Relaxed point defects in WTa3Ni2 (Fmm2)

Each is one defect in a periodic cell, named by the atoms that it adds and removes. Nearby atoms may have rearranged, and its site needn't be the most stable one. Unless it was free, the lattice is the bulk crystal's, which may come from another functional.

One Ta vacancy (Ni16Ta23W8), relaxed in r2SCAN:
47
Lattice="-9.5917 0 0 4.7958 0 8.647 -4.7958 8.7177 0" pbc="T T T"
Ta -7.292 1.495 0.044
Ni -9.534 2.98 0.012
Ta -4.78 2.949 0.061
Ta -9.59 5.565 0.055
Ta -4.797 5.751 0.067
Ta -11.97 7.361 0.059
Ta -7.207 7.403 0.065
Ta -2.159 1.585 0.246
W -7.159 4.38 1.401
W -2.473 4.399 1.439
W -9.603 8.706 1.402
W 0 0.012 1.454
Ni -8.471 2.188 2.196
Ni -6.032 2.18 2.187
Ni -3.627 2.176 2.217
Ni -10.788 6.533 2.185
Ni -8.404 6.524 2.186
Ni -6.008 6.552 2.208
Ni -3.6 6.57 2.214
Ta -7.178 0.014 3.007
Ta -2.388 0.03 2.979
Ta -9.631 4.301 2.953
Ta -4.819 4.368 2.99
Ta -2.384 2.943 4.325
Ta -4.811 1.4 4.402
Ta -0.021 1.407 4.363
Ta -7.2 2.955 4.389
Ta -7.204 5.741 4.375
Ta -2.396 5.735 4.376
Ta -9.597 7.328 4.363
Ta -4.804 7.344 4.397
W -2.401 0.012 5.736
W 2.418 0.011 5.746
W 0.007 4.349 5.71
W -4.8 4.385 5.709
Ni -3.612 2.233 6.52
Ni -1.196 2.179 6.548
Ni -1.197 6.547 6.533
Ni -8.393 6.55 6.531
Ni -5.966 2.23 6.576
Ni 1.225 2.155 6.578
Ni -5.992 6.538 6.552
Ni -3.595 6.542 6.552
Ta -4.792 0.002 7.322
Ta -0.003 0.004 7.337
Ta -7.228 4.376 7.318
Ta -2.354 4.375 7.299

One W vacancy (Ni16Ta24W7), relaxed in r2SCAN:
47
Lattice="-9.5917 0 0 4.7958 0 8.647 -4.7958 8.7177 0" pbc="T T T"
Ta -7.147 1.405 0.046
Ta -2.427 1.375 0.045
Ta -9.618 5.752 0.05
Ta -11.961 7.336 0.048
Ta -9.588 2.988 0.058
Ta -4.781 2.984 0.063
Ta -7.23 7.296 0.101
Ta -4.833 5.762 0.154
Ni 0.047 0.035 1.444
W -7.169 4.397 1.441
W -2.388 4.353 1.429
W -9.586 8.713 1.421
Ni -3.583 2.147 2.223
Ni -1.176 2.15 2.181
Ni -8.39 2.192 2.185
Ni -5.984 2.168 2.214
Ni -8.411 6.542 2.219
Ni -3.615 6.538 2.206
Ni -10.8 6.556 2.223
Ta -7.25 0.01 2.943
Ta -7.088 8.648 2.925
Ta -9.604 4.354 3.004
Ta -4.813 4.368 2.98
Ta -7.177 5.764 4.326
Ta -4.791 7.289 4.349
Ta -4.787 1.372 4.386
Ta 0.014 1.371 4.386
Ta -7.184 2.976 4.391
Ta -2.385 2.956 4.373
Ta -2.384 5.739 4.394
Ta -9.598 7.334 4.41
W -4.808 4.356 5.725
W -0.012 4.362 5.743
W -7.212 8.703 5.696
W -2.381 8.714 5.717
Ni -5.984 2.161 6.544
Ni -3.594 2.171 6.539
Ni -1.195 2.173 6.525
Ni 1.205 2.178 6.529
Ni -6.001 6.541 6.522
Ni -3.592 6.541 6.534
Ni -8.4 6.535 6.553
Ni -1.194 6.554 6.561
Ta -7.195 4.366 7.327
Ta -2.391 4.363 7.33
Ta -4.794 8.709 7.315
Ta -9.59 8.714 7.437

One Ni vacancy (Ni15Ta24W8), relaxed in r2SCAN:
47
Lattice="-9.5917 0 0 4.7958 0 8.647 -4.7958 8.7177 0" pbc="T T T"
Ta -2.418 1.391 0.042
Ta -4.776 2.968 0.042
Ta -9.595 5.733 0.059
Ta -4.793 5.747 0.06
Ta -11.987 7.344 0.059
Ta -7.197 7.33 0.06
Ta -7.219 1.416 0.159
Ta -9.566 2.943 0.159
W 0.011 0.041 1.435
W -7.205 4.318 1.435
W -2.411 4.365 1.416
W -9.579 8.712 1.416
Ni -5.963 2.188 2.219
Ni -3.597 2.179 2.216
Ni -1.231 2.171 2.219
Ni -10.791 6.538 2.216
Ni -8.393 6.528 2.21
Ni -5.995 6.538 2.203
Ni -3.596 6.549 2.21
Ta -7.201 0.039 2.976
Ta -9.584 4.32 2.976
Ta -4.776 4.374 3.006
Ta -7.214 8.702 3.006
Ta 0.007 1.409 4.317
Ta -7.201 2.95 4.317
Ta -4.783 1.39 4.406
Ta -2.411 2.969 4.406
Ta -7.195 5.731 4.385
Ta -2.398 5.749 4.38
Ta -9.592 7.327 4.38
Ta -4.794 7.346 4.385
W 2.395 0.012 5.723
W 0.003 4.347 5.723
W -4.787 4.36 5.744
W -7.203 8.717 5.744
Ni -5.991 2.198 6.54
Ni -1.203 2.16 6.54
Ni 1.199 2.179 6.516
Ni -8.394 6.535 6.534
Ni -5.995 6.538 6.534
Ni -3.595 6.542 6.534
Ni -1.199 6.538 6.533
Ni -3.597 2.179 6.563
Ta -4.798 0.007 7.334
Ta 0 0.004 7.318
Ta -7.194 4.355 7.318
Ta -2.396 4.352 7.334
